Relaxed structures from a DFT study of an adlayer of EtCp on Co/Si-terminated CoSi(100)

They can include metastable forms and reference structures, such as a clean host or a free molecule. Learned potentials proposed many of the starting structures, and made any amorphous part.

A slab (C7Co64H9Si64), relaxed in rev-vdW-DF2 with the first 64 atoms held:
144
Lattice="12.4992 0 0 0 12.4992 0 0 0 27.5" pbc="T T F"
Co 0 2.219 6
Co 6.25 2.219 6
Co 3.125 5.344 6
Co 9.374 5.344 6
Co 0 8.469 6
Co 6.25 8.469 6
Co 3.125 11.594 6
Co 9.374 11.594 6
Si 0.983 0 6.055
Si 7.232 0 6.055
Si 4.107 3.125 6.055
Si 10.357 3.125 6.055
Si 0.983 6.25 6.055
Si 7.232 6.25 6.055
Si 4.107 9.374 6.055
Si 10.357 9.374 6.055
Si 4.687 0.58 6.874
Si 10.937 0.58 6.874
Co 2.468 1.562 6.929
Co 8.718 1.562 6.929
Si 1.562 3.704 6.874
Si 7.812 3.704 6.874
Co 5.593 4.687 6.929
Co 11.842 4.687 6.929
Si 4.687 6.829 6.874
Si 10.937 6.829 6.874
Co 2.468 7.812 6.929
Co 8.718 7.812 6.929
Si 1.562 9.954 6.874
Si 7.812 9.954 6.874
Co 5.593 10.937 6.929
Co 11.842 10.937 6.929
Co 4.687 2.468 8.21
Co 10.937 2.468 8.21
Co 1.562 5.593 8.21
Co 7.812 5.593 8.21
Co 4.687 8.718 8.21
Co 10.937 8.718 8.21
Co 1.562 11.842 8.21
Co 7.812 11.842 8.21
Si 0.58 1.562 8.264
Si 6.829 1.562 8.264
Si 3.704 4.687 8.264
Si 9.954 4.687 8.264
Si 0.58 7.812 8.264
Si 6.829 7.812 8.264
Si 3.704 10.937 8.264
Si 9.954 10.937 8.264
Co 5.344 0 9.138
Co 11.594 0 9.138
Si 3.125 0.983 9.084
Si 9.374 0.983 9.084
Co 2.219 3.125 9.138
Co 8.469 3.125 9.138
Si 0 4.107 9.084
Si 6.25 4.107 9.084
Co 5.344 6.25 9.138
Co 11.594 6.25 9.138
Si 3.125 7.232 9.084
Si 9.374 7.232 9.084
Co 2.219 9.374 9.138
Co 8.469 9.374 9.138
Si 0 10.357 9.084
Si 6.25 10.357 9.084
Co 0.013 2.22 10.425
Co 6.263 2.225 10.428
Co 9.393 5.342 10.424
Co 3.145 5.351 10.423
Co 0.011 8.467 10.426
Co 6.263 8.462 10.423
Co 3.137 11.592 10.425
Co 9.382 11.588 10.424
Si 0.983 0.005 10.487
Si 4.112 3.128 10.495
Si 10.362 3.125 10.492
Si 0.987 6.253 10.496
Si 7.234 6.253 10.487
Si 4.106 9.36 10.49
Si 10.356 9.371 10.493
Si 7.231 12.494 10.493
Si 4.696 0.572 11.303
Si 10.941 0.572 11.299
Co 2.488 1.543 11.306
Co 8.735 1.528 11.307
Si 1.572 3.7 11.297
Si 7.833 3.689 11.298
Co 5.609 4.677 11.344
Co 11.868 4.667 11.312
Si 4.707 6.8 11.348
Si 10.946 6.823 11.306
Co 2.472 7.789 11.335
Co 8.733 7.784 11.31
Si 7.815 9.938 11.3
Si 1.564 9.957 11.295
Co 5.605 10.904 11.306
Co 11.851 10.917 11.303
Co 4.741 2.486 12.617
Co 10.988 2.489 12.61
Co 1.625 5.614 12.609
Co 7.873 5.606 12.591
Co 4.699 8.694 12.591
Co 10.982 8.744 12.614
Co 1.605 11.895 12.604
Co 7.851 11.852 12.614
Si 0.612 1.558 12.846
Si 3.736 4.686 12.827
Si 9.994 4.671 12.839
Si 3.732 10.92 12.813
Si 9.977 10.916 12.846
Si 6.865 1.531 12.85
Si 0.61 7.803 12.853
Si 6.836 7.768 12.86
Co 2.22 3.081 13.4
Co 8.486 3.059 13.398
Co 11.59 6.202 13.412
Co 8.451 9.316 13.401
Co 2.196 9.378 13.391
Co 5.336 12.434 13.407
Co 11.585 12.453 13.405
Si 9.474 0.935 13.468
Si 3.222 0.952 13.466
Si 6.389 4.024 13.464
Si 0.107 4.077 13.468
Si 9.467 7.197 13.47
Si 0.091 10.34 13.451
Si 6.327 10.28 13.452
Co 5.413 6.099 13.56
Si 3.161 7.208 13.593
H 2.58 9.612 15.316
C 4.477 5.917 15.443
C 3.334 6.89 15.555
H 4.344 4.856 15.654
C 5.669 6.649 15.68
H 6.642 6.206 15.892
H 2.378 6.547 15.97
H 4.64 10.898 15.994
C 5.303 8.002 16.06
C 3.937 8.138 16.055
H 6.021 8.787 16.296
C 3.123 9.364 16.285
C 3.882 10.601 16.738
H 3.198 11.451 16.874
H 2.29 9.137 16.974
H 4.397 10.418 17.693

A slab (C7Co64H9Si64), relaxed in rev-vdW-DF2 with the first 64 atoms held:
144
Lattice="12.4992 0 0 0 12.4992 0 0 0 27.5" pbc="T T F"
Co 0 2.219 6
Co 6.25 2.219 6
Co 3.125 5.344 6
Co 9.374 5.344 6
Co 0 8.469 6
Co 6.25 8.469 6
Co 3.125 11.594 6
Co 9.374 11.594 6
Si 0.983 0 6.055
Si 7.232 0 6.055
Si 4.107 3.125 6.055
Si 10.357 3.125 6.055
Si 0.983 6.25 6.055
Si 7.232 6.25 6.055
Si 4.107 9.374 6.055
Si 10.357 9.374 6.055
Si 4.687 0.58 6.874
Si 10.937 0.58 6.874
Co 2.468 1.562 6.929
Co 8.718 1.562 6.929
Si 1.562 3.704 6.874
Si 7.812 3.704 6.874
Co 5.593 4.687 6.929
Co 11.842 4.687 6.929
Si 4.687 6.829 6.874
Si 10.937 6.829 6.874
Co 2.468 7.812 6.929
Co 8.718 7.812 6.929
Si 1.562 9.954 6.874
Si 7.812 9.954 6.874
Co 5.593 10.937 6.929
Co 11.842 10.937 6.929
Co 4.687 2.468 8.21
Co 10.937 2.468 8.21
Co 1.562 5.593 8.21
Co 7.812 5.593 8.21
Co 4.687 8.718 8.21
Co 10.937 8.718 8.21
Co 1.562 11.842 8.21
Co 7.812 11.842 8.21
Si 0.58 1.562 8.264
Si 6.829 1.562 8.264
Si 3.704 4.687 8.264
Si 9.954 4.687 8.264
Si 0.58 7.812 8.264
Si 6.829 7.812 8.264
Si 3.704 10.937 8.264
Si 9.954 10.937 8.264
Co 5.344 0 9.138
Co 11.594 0 9.138
Si 3.125 0.983 9.084
Si 9.374 0.983 9.084
Co 2.219 3.125 9.138
Co 8.469 3.125 9.138
Si 0 4.107 9.084
Si 6.25 4.107 9.084
Co 5.344 6.25 9.138
Co 11.594 6.25 9.138
Si 3.125 7.232 9.084
Si 9.374 7.232 9.084
Co 2.219 9.374 9.138
Co 8.469 9.374 9.138
Si 0 10.357 9.084
Si 6.25 10.357 9.084
Co 0.014 2.218 10.424
Co 6.257 2.214 10.425
Co 3.137 5.343 10.426
Co 9.388 5.343 10.425
Co 0.018 8.481 10.432
Co 6.27 8.468 10.423
Co 3.135 11.588 10.421
Co 9.39 11.594 10.424
Si 4.104 3.12 10.495
Si 10.361 3.126 10.482
Si 0.985 6.248 10.494
Si 7.235 6.25 10.49
Si 4.114 9.372 10.487
Si 10.362 9.38 10.497
Si 0.976 12.493 10.498
Si 7.234 12.497 10.492
Si 4.687 0.568 11.3
Si 10.955 0.573 11.327
Co 2.475 1.53 11.311
Co 8.725 1.545 11.299
Si 1.568 3.693 11.304
Si 7.814 3.698 11.299
Co 5.609 4.657 11.309
Co 11.861 4.665 11.31
Si 4.705 6.814 11.299
Si 10.947 6.82 11.302
Co 2.491 7.779 11.322
Co 8.739 7.79 11.307
Si 1.58 9.933 11.307
Si 7.824 9.95 11.3
Co 5.615 10.912 11.308
Co 11.848 10.924 11.38
Co 4.726 2.48 12.613
Co 10.972 2.508 12.593
Co 1.614 5.612 12.616
Co 7.861 5.616 12.608
Co 4.759 8.732 12.594
Co 10.986 8.725 12.603
Co 1.576 11.82 12.602
Co 7.865 11.876 12.62
Si 6.85 1.548 12.841
Si 3.738 4.661 12.849
Si 9.982 4.674 12.832
Si 6.875 7.797 12.846
Si 3.724 10.918 12.816
Si 9.986 10.925 12.825
Si 0.594 1.528 12.855
Si 0.609 7.802 12.853
Si 9.449 0.98 13.438
Co 2.205 3.068 13.405
Co 8.455 3.086 13.411
Co 5.354 6.192 13.402
Co 11.59 6.193 13.41
Co 2.286 9.279 13.404
Co 8.47 9.332 13.402
Co 5.325 12.443 13.406
Si 3.197 0.931 13.462
Si 0.098 4.061 13.468
Si 6.345 4.067 13.47
Si 3.253 7.173 13.466
Si 9.472 7.2 13.467
Si 6.356 10.321 13.465
Co 11.565 12.471 13.537
Si 0.107 10.238 13.594
H 2.422 9.611 15.242
C 11.285 11.563 15.438
C 12.223 10.398 15.552
H 10.216 11.462 15.625
C 12.044 0.236 15.682
H 11.627 1.222 15.888
H 11.852 9.44 15.937
H 3.753 11.612 16.027
C 0.985 10.959 16.063
C 0.888 12.332 16.058
H 1.695 0.529 16.287
C 2.19 10.116 16.253
C 3.451 10.818 16.727
H 4.286 10.108 16.809
H 1.954 9.241 16.884
H 3.292 11.277 17.715

A slab (C7Co64H9Si64), relaxed in rev-vdW-DF2 with the first 64 atoms held:
144
Lattice="12.4992 0 0 0 12.4992 0 0 0 27.5" pbc="T T F"
Co 0 2.219 6
Co 6.25 2.219 6
Co 3.125 5.344 6
Co 9.374 5.344 6
Co 0 8.469 6
Co 6.25 8.469 6
Co 3.125 11.594 6
Co 9.374 11.594 6
Si 0.983 0 6.055
Si 7.232 0 6.055
Si 4.107 3.125 6.055
Si 10.357 3.125 6.055
Si 0.983 6.25 6.055
Si 7.232 6.25 6.055
Si 4.107 9.374 6.055
Si 10.357 9.374 6.055
Si 4.687 0.58 6.874
Si 10.937 0.58 6.874
Co 2.468 1.562 6.929
Co 8.718 1.562 6.929
Si 1.562 3.704 6.874
Si 7.812 3.704 6.874
Co 5.593 4.687 6.929
Co 11.842 4.687 6.929
Si 4.687 6.829 6.874
Si 10.937 6.829 6.874
Co 2.468 7.812 6.929
Co 8.718 7.812 6.929
Si 1.562 9.954 6.874
Si 7.812 9.954 6.874
Co 5.593 10.937 6.929
Co 11.842 10.937 6.929
Co 4.687 2.468 8.21
Co 10.937 2.468 8.21
Co 1.562 5.593 8.21
Co 7.812 5.593 8.21
Co 4.687 8.718 8.21
Co 10.937 8.718 8.21
Co 1.562 11.842 8.21
Co 7.812 11.842 8.21
Si 0.58 1.562 8.264
Si 6.829 1.562 8.264
Si 3.704 4.687 8.264
Si 9.954 4.687 8.264
Si 0.58 7.812 8.264
Si 6.829 7.812 8.264
Si 3.704 10.937 8.264
Si 9.954 10.937 8.264
Co 5.344 0 9.138
Co 11.594 0 9.138
Si 3.125 0.983 9.084
Si 9.374 0.983 9.084
Co 2.219 3.125 9.138
Co 8.469 3.125 9.138
Si 0 4.107 9.084
Si 6.25 4.107 9.084
Co 5.344 6.25 9.138
Co 11.594 6.25 9.138
Si 3.125 7.232 9.084
Si 9.374 7.232 9.084
Co 2.219 9.374 9.138
Co 8.469 9.374 9.138
Si 0 10.357 9.084
Si 6.25 10.357 9.084
Co 0.013 2.219 10.425
Co 6.263 2.225 10.428
Co 3.144 5.35 10.422
Co 9.393 5.342 10.425
Co 0.011 8.467 10.426
Co 6.263 8.462 10.423
Co 3.137 11.593 10.425
Co 9.382 11.588 10.425
Si 0.984 0.005 10.487
Si 4.112 3.128 10.495
Si 10.362 3.125 10.492
Si 0.986 6.253 10.495
Si 7.234 6.253 10.487
Si 4.106 9.361 10.49
Si 10.356 9.371 10.494
Si 7.231 12.494 10.493
Si 4.696 0.572 11.304
Si 10.941 0.572 11.3
Co 2.489 1.542 11.307
Co 8.735 1.528 11.307
Si 1.572 3.698 11.297
Si 7.833 3.69 11.298
Co 5.609 4.677 11.344
Co 11.867 4.667 11.311
Si 4.707 6.8 11.347
Si 10.945 6.824 11.306
Co 2.471 7.789 11.333
Co 8.733 7.784 11.311
Si 7.813 9.938 11.302
Si 1.565 9.957 11.295
Co 5.605 10.904 11.306
Co 11.851 10.916 11.305
Co 4.741 2.486 12.616
Co 10.988 2.489 12.61
Co 1.623 5.612 12.607
Co 7.873 5.607 12.592
Co 4.699 8.692 12.589
Co 10.982 8.744 12.615
Co 1.606 11.894 12.602
Co 7.851 11.852 12.614
Si 6.866 1.532 12.848
Si 0.612 1.556 12.845
Si 3.735 4.684 12.825
Si 9.994 4.671 12.839
Si 3.735 10.922 12.816
Si 9.976 10.916 12.846
Si 0.61 7.803 12.854
Si 6.835 7.77 12.86
Co 2.22 3.08 13.4
Co 8.486 3.06 13.398
Co 11.59 6.202 13.412
Co 8.449 9.317 13.403
Co 2.2 9.377 13.387
Co 5.336 12.438 13.408
Co 11.586 12.452 13.405
Si 9.474 0.935 13.467
Si 3.224 0.951 13.469
Si 6.389 4.025 13.464
Si 0.107 4.077 13.468
Si 9.467 7.198 13.471
Si 0.094 10.339 13.453
Si 6.322 10.285 13.46
Co 5.409 6.099 13.561
Si 3.158 7.205 13.587
H 2.684 9.689 15.259
C 4.472 5.907 15.443
C 3.317 6.867 15.552
H 4.35 4.845 15.654
C 5.655 6.652 15.685
H 6.632 6.219 15.898
H 2.362 6.503 15.947
C 5.27 7.998 16.063
C 3.902 8.12 16.055
H 5.971 8.8 16.297
C 3.1 9.356 16.265
H 3.754 10.191 16.564
H 1.218 8.431 16.867
C 1.913 9.208 17.216
H 1.353 10.151 17.285
H 2.255 8.934 18.225

A slab (C7Co64H9Si64), relaxed in rev-vdW-DF2 with the first 64 atoms held:
144
Lattice="12.4992 0 0 0 12.4992 0 0 0 27.5" pbc="T T F"
Co 0 2.219 6
Co 6.25 2.219 6
Co 3.125 5.344 6
Co 9.374 5.344 6
Co 0 8.469 6
Co 6.25 8.469 6
Co 3.125 11.594 6
Co 9.374 11.594 6
Si 0.983 0 6.055
Si 7.232 0 6.055
Si 4.107 3.125 6.055
Si 10.357 3.125 6.055
Si 0.983 6.25 6.055
Si 7.232 6.25 6.055
Si 4.107 9.374 6.055
Si 10.357 9.374 6.055
Si 4.687 0.58 6.874
Si 10.937 0.58 6.874
Co 2.468 1.562 6.929
Co 8.718 1.562 6.929
Si 1.562 3.704 6.874
Si 7.812 3.704 6.874
Co 5.593 4.687 6.929
Co 11.842 4.687 6.929
Si 4.687 6.829 6.874
Si 10.937 6.829 6.874
Co 2.468 7.812 6.929
Co 8.718 7.812 6.929
Si 1.562 9.954 6.874
Si 7.812 9.954 6.874
Co 5.593 10.937 6.929
Co 11.842 10.937 6.929
Co 4.687 2.468 8.21
Co 10.937 2.468 8.21
Co 1.562 5.593 8.21
Co 7.812 5.593 8.21
Co 4.687 8.718 8.21
Co 10.937 8.718 8.21
Co 1.562 11.842 8.21
Co 7.812 11.842 8.21
Si 0.58 1.562 8.264
Si 6.829 1.562 8.264
Si 3.704 4.687 8.264
Si 9.954 4.687 8.264
Si 0.58 7.812 8.264
Si 6.829 7.812 8.264
Si 3.704 10.937 8.264
Si 9.954 10.937 8.264
Co 5.344 0 9.138
Co 11.594 0 9.138
Si 3.125 0.983 9.084
Si 9.374 0.983 9.084
Co 2.219 3.125 9.138
Co 8.469 3.125 9.138
Si 0 4.107 9.084
Si 6.25 4.107 9.084
Co 5.344 6.25 9.138
Co 11.594 6.25 9.138
Si 3.125 7.232 9.084
Si 9.374 7.232 9.084
Co 2.219 9.374 9.138
Co 8.469 9.374 9.138
Si 0 10.357 9.084
Si 6.25 10.357 9.084
Co 0.007 2.215 10.425
Co 6.264 2.218 10.425
Co 3.138 5.342 10.425
Co 9.386 5.342 10.426
Co 0.02 8.468 10.422
Co 6.267 8.48 10.431
Co 3.141 11.594 10.423
Co 9.384 11.589 10.421
Si 4.111 3.125 10.482
Si 10.353 3.12 10.495
Si 0.985 6.25 10.49
Si 7.234 6.248 10.495
Si 4.112 9.38 10.496
Si 10.363 9.373 10.487
Si 0.984 12.497 10.492
Si 7.226 12.493 10.498
Si 4.706 0.573 11.327
Si 10.937 0.568 11.301
Co 2.475 1.545 11.299
Co 8.725 1.529 11.313
Si 1.564 3.698 11.299
Si 7.818 3.692 11.305
Co 5.611 4.664 11.31
Co 11.858 4.657 11.309
Si 4.697 6.819 11.302
Si 10.953 6.814 11.299
Co 2.488 7.789 11.307
Co 8.74 7.779 11.322
Si 7.829 9.934 11.306
Si 1.573 9.95 11.3
Co 11.864 10.912 11.308
Co 5.597 10.924 11.379
Co 4.723 2.507 12.593
Co 10.975 2.48 12.613
Co 1.61 5.616 12.608
Co 7.863 5.611 12.616
Co 4.735 8.723 12.601
Co 11.008 8.732 12.593
Co 7.824 11.82 12.602
Co 1.615 11.876 12.619
Si 0.6 1.548 12.84
Si 3.732 4.674 12.832
Si 9.986 4.661 12.85
Si 0.624 7.798 12.845
Si 3.735 10.925 12.822
Si 9.975 10.921 12.82
Si 6.843 1.526 12.856
Si 6.86 7.801 12.855
Si 3.199 0.98 13.438
Co 2.205 3.086 13.411
Co 8.454 3.067 13.406
Co 5.34 6.192 13.41
Co 11.602 6.193 13.402
Co 2.219 9.332 13.402
Co 8.534 9.282 13.402
Co 11.576 12.444 13.407
Si 9.449 0.928 13.469
Si 0.094 4.067 13.47
Si 6.348 4.06 13.469
Si 3.222 7.2 13.467
Si 9.501 7.176 13.468
Si 0.104 10.322 13.467
Co 5.316 12.468 13.539
Si 6.353 10.236 13.589
H 8.741 9.71 15.211
C 5.016 11.562 15.436
C 5.933 10.38 15.548
H 3.945 11.476 15.622
C 5.793 0.221 15.692
H 5.391 1.213 15.897
H 5.534 9.425 15.907
C 7.199 10.916 16.072
C 7.124 12.291 16.072
H 7.95 0.466 16.304
C 8.407 10.077 16.251
H 9.261 10.687 16.586
H 7.434 8.182 16.72
H 9.158 8.242 17.142
C 8.23 8.83 17.115
H 7.966 9.11 18.145

A slab (C14Co64H18Si64), relaxed in rev-vdW-DF2 with the first 64 atoms held:
160
Lattice="12.4992 0 0 0 12.4992 0 0 0 27.5" pbc="T T F"
Co 0 2.219 6
Co 6.25 2.219 6
Co 3.125 5.344 6
Co 9.374 5.344 6
Co 0 8.469 6
Co 6.25 8.469 6
Co 3.125 11.594 6
Co 9.374 11.594 6
Si 0.983 0 6.055
Si 7.232 0 6.055
Si 4.107 3.125 6.055
Si 10.357 3.125 6.055
Si 0.983 6.25 6.055
Si 7.232 6.25 6.055
Si 4.107 9.374 6.055
Si 10.357 9.374 6.055
Si 4.687 0.58 6.874
Si 10.937 0.58 6.874
Co 2.468 1.562 6.929
Co 8.718 1.562 6.929
Si 1.562 3.704 6.874
Si 7.812 3.704 6.874
Co 5.593 4.687 6.929
Co 11.842 4.687 6.929
Si 4.687 6.829 6.874
Si 10.937 6.829 6.874
Co 2.468 7.812 6.929
Co 8.718 7.812 6.929
Si 1.562 9.954 6.874
Si 7.812 9.954 6.874
Co 5.593 10.937 6.929
Co 11.842 10.937 6.929
Co 4.687 2.468 8.21
Co 10.937 2.468 8.21
Co 1.562 5.593 8.21
Co 7.812 5.593 8.21
Co 4.687 8.718 8.21
Co 10.937 8.718 8.21
Co 1.562 11.842 8.21
Co 7.812 11.842 8.21
Si 0.58 1.562 8.264
Si 6.829 1.562 8.264
Si 3.704 4.687 8.264
Si 9.954 4.687 8.264
Si 0.58 7.812 8.264
Si 6.829 7.812 8.264
Si 3.704 10.937 8.264
Si 9.954 10.937 8.264
Co 5.344 0 9.138
Co 11.594 0 9.138
Si 3.125 0.983 9.084
Si 9.374 0.983 9.084
Co 2.219 3.125 9.138
Co 8.469 3.125 9.138
Si 0 4.107 9.084
Si 6.25 4.107 9.084
Co 5.344 6.25 9.138
Co 11.594 6.25 9.138
Si 3.125 7.232 9.084
Si 9.374 7.232 9.084
Co 2.219 9.374 9.138
Co 8.469 9.374 9.138
Si 0 10.357 9.084
Si 6.25 10.357 9.084
Co 0.014 2.23 10.426
Co 6.264 2.23 10.426
Co 3.153 5.351 10.422
Co 9.402 5.351 10.422
Co 0.01 8.462 10.422
Co 6.26 8.462 10.422
Co 3.132 11.59 10.422
Co 9.381 11.589 10.422
Si 0.98 0.002 10.488
Si 7.23 0.002 10.488
Si 4.115 3.131 10.497
Si 10.365 3.131 10.497
Si 0.988 6.256 10.49
Si 7.238 6.256 10.49
Si 4.102 9.358 10.491
Si 10.352 9.358 10.491
Si 4.692 0.572 11.3
Si 10.942 0.572 11.3
Co 2.487 1.532 11.301
Co 8.737 1.532 11.301
Si 1.586 3.692 11.293
Si 7.836 3.692 11.293
Co 5.618 4.683 11.347
Co 11.867 4.683 11.347
Co 2.469 7.787 11.33
Co 8.718 7.787 11.33
Si 1.558 9.951 11.291
Si 7.808 9.951 11.291
Co 5.595 10.909 11.297
Co 11.844 10.909 11.297
Si 4.707 6.801 11.351
Si 10.957 6.801 11.351
Co 4.744 2.482 12.614
Co 10.994 2.482 12.614
Co 1.638 5.603 12.588
Co 7.888 5.603 12.588
Co 4.694 8.694 12.593
Co 10.944 8.694 12.594
Co 1.596 11.881 12.605
Co 7.845 11.881 12.605
Si 3.749 4.685 12.837
Si 9.998 4.685 12.837
Si 3.725 10.915 12.823
Si 9.974 10.915 12.823
Si 0.619 1.542 12.859
Si 6.869 1.542 12.859
Si 0.585 7.777 12.867
Si 6.835 7.777 12.867
Co 2.244 3.063 13.389
Co 8.494 3.063 13.389
Co 2.18 9.37 13.381
Co 8.43 9.37 13.381
Si 0.066 10.297 13.433
Si 6.316 10.297 13.433
Co 5.333 12.438 13.402
Co 11.583 12.438 13.402
Si 3.223 0.938 13.46
Si 9.472 0.938 13.46
Si 0.151 4.026 13.464
Si 6.4 4.026 13.463
Co 5.42 6.096 13.568
Co 11.669 6.097 13.569
Si 3.145 7.213 13.585
Si 9.394 7.213 13.585
H 2.577 9.6 15.324
H 8.825 9.601 15.326
C 4.462 5.902 15.434
C 10.711 5.902 15.435
C 3.327 6.883 15.545
C 9.576 6.883 15.546
H 4.322 4.842 15.649
H 10.572 4.843 15.65
C 5.658 6.626 15.674
C 11.907 6.627 15.675
H 0.365 6.164 15.911
H 6.614 6.163 15.911
H 2.379 6.542 15.978
H 8.629 6.542 15.978
H 4.638 10.886 15.999
H 10.885 10.887 16.001
C 5.3 7.981 16.062
C 11.548 7.982 16.063
C 3.936 8.126 16.056
C 10.185 8.126 16.056
H 6.021 8.765 16.297
H 12.269 8.766 16.298
C 3.123 9.351 16.291
C 9.371 9.351 16.292
C 3.883 10.588 16.745
C 10.13 10.588 16.747
H 3.199 11.438 16.883
H 9.447 11.437 16.887
H 2.296 9.12 16.987
H 8.544 9.12 16.989
H 4.399 10.403 17.699
H 10.648 10.402 17.701

A slab (C14Co64H18Si64), relaxed in rev-vdW-DF2 with the first 64 atoms held:
160
Lattice="12.4992 0 0 0 12.4992 0 0 0 27.5" pbc="T T F"
Co 0 2.219 6
Co 6.25 2.219 6
Co 3.125 5.344 6
Co 9.374 5.344 6
Co 0 8.469 6
Co 6.25 8.469 6
Co 3.125 11.594 6
Co 9.374 11.594 6
Si 0.983 0 6.055
Si 7.232 0 6.055
Si 4.107 3.125 6.055
Si 10.357 3.125 6.055
Si 0.983 6.25 6.055
Si 7.232 6.25 6.055
Si 4.107 9.374 6.055
Si 10.357 9.374 6.055
Si 4.687 0.58 6.874
Si 10.937 0.58 6.874
Co 2.468 1.562 6.929
Co 8.718 1.562 6.929
Si 1.562 3.704 6.874
Si 7.812 3.704 6.874
Co 5.593 4.687 6.929
Co 11.842 4.687 6.929
Si 4.687 6.829 6.874
Si 10.937 6.829 6.874
Co 2.468 7.812 6.929
Co 8.718 7.812 6.929
Si 1.562 9.954 6.874
Si 7.812 9.954 6.874
Co 5.593 10.937 6.929
Co 11.842 10.937 6.929
Co 4.687 2.468 8.21
Co 10.937 2.468 8.21
Co 1.562 5.593 8.21
Co 7.812 5.593 8.21
Co 4.687 8.718 8.21
Co 10.937 8.718 8.21
Co 1.562 11.842 8.21
Co 7.812 11.842 8.21
Si 0.58 1.562 8.264
Si 6.829 1.562 8.264
Si 3.704 4.687 8.264
Si 9.954 4.687 8.264
Si 0.58 7.812 8.264
Si 6.829 7.812 8.264
Si 3.704 10.937 8.264
Si 9.954 10.937 8.264
Co 5.344 0 9.138
Co 11.594 0 9.138
Si 3.125 0.983 9.084
Si 9.374 0.983 9.084
Co 2.219 3.125 9.138
Co 8.469 3.125 9.138
Si 0 4.107 9.084
Si 6.25 4.107 9.084
Co 5.344 6.25 9.138
Co 11.594 6.25 9.138
Si 3.125 7.232 9.084
Si 9.374 7.232 9.084
Co 2.219 9.374 9.138
Co 8.469 9.374 9.138
Si 0 10.357 9.084
Si 6.25 10.357 9.084
Co 0.014 2.229 10.426
Co 6.264 2.23 10.426
Co 3.153 5.351 10.421
Co 9.402 5.351 10.421
Co 0.011 8.462 10.422
Co 6.26 8.462 10.422
Co 3.132 11.589 10.422
Co 9.381 11.589 10.422
Si 0.98 0.001 10.488
Si 7.23 0.001 10.488
Si 4.115 3.13 10.496
Si 10.365 3.13 10.496
Si 0.988 6.256 10.49
Si 7.238 6.256 10.49
Si 4.103 9.357 10.491
Si 10.352 9.357 10.491
Si 4.693 0.572 11.3
Si 10.942 0.572 11.3
Co 2.488 1.531 11.301
Co 8.737 1.531 11.301
Si 1.587 3.691 11.293
Si 7.836 3.692 11.293
Co 5.618 4.682 11.347
Co 11.868 4.682 11.347
Co 2.469 7.787 11.33
Co 8.718 7.787 11.33
Si 1.558 9.95 11.291
Si 7.808 9.95 11.291
Co 5.595 10.909 11.297
Co 11.845 10.909 11.297
Si 4.708 6.801 11.351
Si 10.957 6.801 11.351
Co 4.744 2.481 12.614
Co 10.994 2.481 12.614
Co 1.638 5.602 12.587
Co 7.888 5.603 12.588
Co 4.695 8.694 12.593
Co 10.944 8.694 12.593
Co 1.596 11.88 12.605
Co 7.845 11.88 12.605
Si 3.749 4.684 12.836
Si 9.998 4.684 12.836
Si 3.725 10.915 12.822
Si 9.974 10.915 12.822
Si 0.619 1.541 12.859
Si 6.869 1.542 12.859
Si 0.585 7.776 12.867
Si 6.835 7.776 12.867
Co 2.245 3.062 13.389
Co 8.494 3.063 13.389
Co 2.181 9.37 13.381
Co 8.431 9.37 13.381
Si 0.067 10.296 13.433
Si 6.316 10.297 13.433
Co 5.334 12.437 13.402
Co 11.583 12.437 13.402
Si 3.223 0.938 13.46
Si 9.472 0.938 13.46
Si 0.151 4.024 13.463
Si 6.401 4.025 13.463
Co 5.42 6.095 13.568
Co 11.67 6.094 13.568
Si 3.145 7.212 13.585
Si 9.395 7.213 13.585
H 2.586 9.601 15.32
H 8.848 9.609 15.321
C 4.459 5.898 15.433
C 10.707 5.898 15.433
C 3.327 6.882 15.545
C 9.578 6.885 15.545
H 4.316 4.839 15.646
H 10.561 4.839 15.645
C 5.657 6.619 15.674
C 11.908 6.614 15.674
H 0.362 6.145 15.911
H 6.612 6.152 15.911
H 2.378 6.544 15.977
H 8.629 6.55 15.979
H 4.651 10.88 15.99
H 10.916 10.879 15.992
C 5.303 7.975 16.062
C 11.557 7.971 16.062
C 3.939 8.123 16.055
C 10.195 8.124 16.055
H 6.026 8.756 16.297
H 12.283 8.75 16.297
C 3.131 9.352 16.288
C 9.391 9.356 16.289
C 3.896 10.587 16.738
C 10.161 10.587 16.741
H 3.216 11.44 16.873
H 9.485 11.443 16.88
H 2.303 9.127 16.985
H 8.562 9.133 16.985
H 4.412 10.404 17.693
H 10.679 10.399 17.694
